Relaxed structures: Al0.3125Ga0.6875As0.6875Sb0.3125/Al0.6875Ga0.3125As0.4375Sb0.5625 on GaAs0.4375Sb0.5625(001)

Each layer is strained to the substrate's lattice, and an alloy is one quasirandom cell.

Bulk Al0.3125Ga0.6875As0.6875Sb0.3125, strained in its (001) plane (5 Al, 11 As, 11 Ga and 5 Sb atoms), relaxed in r2SCAN+rVV10:
32
Lattice="8.3566 0 0 0 8.3566 0 0 0 11.407" pbc="T T T"
Al 4.162 0.011 0.751
Al 0.015 0.117 0.802
Ga 0.002 4.079 0.806
Ga 4.179 4.162 0.773
As 2.089 0.038 2.136
As 6.27 0.029 2.136
As 2.084 4.147 2.143
As 6.277 4.154 2.142
Al 1.996 6.271 3.432
Ga 2.094 2.093 3.536
Ga 6.357 6.254 3.477
Ga 6.262 2.108 3.553
As 0.018 2.099 4.915
As 4.16 2.114 4.897
As 0.023 6.247 4.907
Sb 4.168 6.254 4.919
Ga 4.18 0.122 6.302
Ga 0.085 4.167 6.337
Ga 0.012 8.352 6.259
Ga 4.091 4.067 6.387
Sb 2.097 0.025 7.842
Sb 6.27 0.032 7.837
As 2.092 4.134 7.837
Sb 6.264 4.143 7.837
Ga 2.18 6.165 9.259
Ga 6.283 2.095 9.443
Al 2.085 2.185 9.378
Al 6.139 6.26 9.366
As 0.019 2.106 10.771
As 4.17 2.102 10.777
As 4.139 6.249 10.794
Sb 0.017 6.255 10.761

A superlattice of the two layers (26 Al, 30 As, 22 Ga and 18 Sb atoms), relaxed in r2SCAN:
96
Lattice="8.3566 0 0 0 8.3566 0 0 0 34.9683" pbc="T T T"
Ga 8.325 4.14 0.648
Al 8.321 0.031 0.656
Ga 4.211 4.1 0.741
Al 4.213 0.093 0.767
As 2.049 0.03 2.031
As 2.053 4.149 2.035
As 6.307 0.028 2.126
As 6.306 4.148 2.099
Al 1.992 6.268 3.36
Ga 2.047 2.091 3.46
Ga 6.307 2.11 3.528
Ga 6.363 6.245 3.45
As 4.15 2.114 4.824
As 0.028 2.098 4.919
As 0.036 6.241 4.877
Sb 4.157 6.249 4.875
Ga 4.175 0.127 6.264
Ga 0.09 4.171 6.334
Ga 0.017 8.34 6.253
Ga 4.087 4.058 6.353
Sb 2.104 0.023 7.835
Sb 6.261 0.028 7.829
As 2.099 4.131 7.83
Sb 6.257 4.142 7.833
Ga 2.184 6.161 9.261
Al 2.084 2.185 9.38
Al 6.138 6.258 9.383
Ga 6.28 2.092 9.455
As 0.028 2.107 10.793
As 4.157 2.103 10.799
As 4.13 6.247 10.811
Sb 0.028 6.252 10.787
Al 4.142 0.008 12.184
Al 0.033 0.12 12.245
Ga 4.164 4.164 12.216
Ga 0.012 4.075 12.262
As 6.261 0.029 13.53
As 2.093 0.036 13.632
As 2.088 4.148 13.643
As 6.265 4.151 13.574
Ga 6.346 6.273 14.887
Ga 6.236 2.085 14.968
Al 1.987 6.272 14.966
Ga 2.116 2.092 15.069
As 4.227 2.091 16.446
As 8.307 2.09 16.366
Sb 4.214 6.266 16.412
As 8.31 6.268 16.392
Al 8.248 0.026 17.755
Al 8.257 4.154 17.765
Al 4.306 0.094 17.894
Al 4.297 4.085 17.906
Sb 2.057 0.037 19.287
As 6.321 0.036 19.314
Sb 2.054 4.144 19.33
As 6.323 4.144 19.318
Ga 6.34 6.267 20.675
Al 6.313 2.089 20.76
Al 1.978 6.292 20.845
Al 2.073 2.066 20.951
As 4.24 2.064 22.204
As 8.318 2.076 22.246
As 8.294 6.295 22.218
Sb 4.218 6.281 22.256
Ga 8.332 4.19 23.577
Ga 8.271 0.008 23.664
Ga 4.202 4.054 23.671
Al 4.302 0.128 23.752
Sb 2.068 0.035 25.216
As 6.309 0.056 25.19
Sb 2.056 4.142 25.202
Sb 6.3 4.152 25.206
Al 6.275 6.392 26.604
Al 6.376 1.993 26.733
Ga 2.091 6.265 26.757
Al 1.951 2.087 26.882
Sb 4.221 2.071 28.288
As 8.281 2.066 28.301
Sb 4.239 6.288 28.277
Sb 8.305 6.28 28.281
Al 8.254 0.105 29.805
Al 8.228 4.063 29.767
Al 4.317 4.181 29.875
Al 4.291 8.355 29.915
Sb 2.059 0.034 31.334
As 6.309 0.031 31.342
Sb 2.059 4.139 31.283
As 6.309 4.144 31.334
Ga 6.373 6.263 32.7
Al 6.271 2.091 32.785
Al 1.94 6.251 32.843
Al 2.102 2.1 32.956
As 8.318 2.084 34.218
Sb 4.204 6.268 34.22
As 4.229 2.086 34.264
As 8.3 6.266 34.268
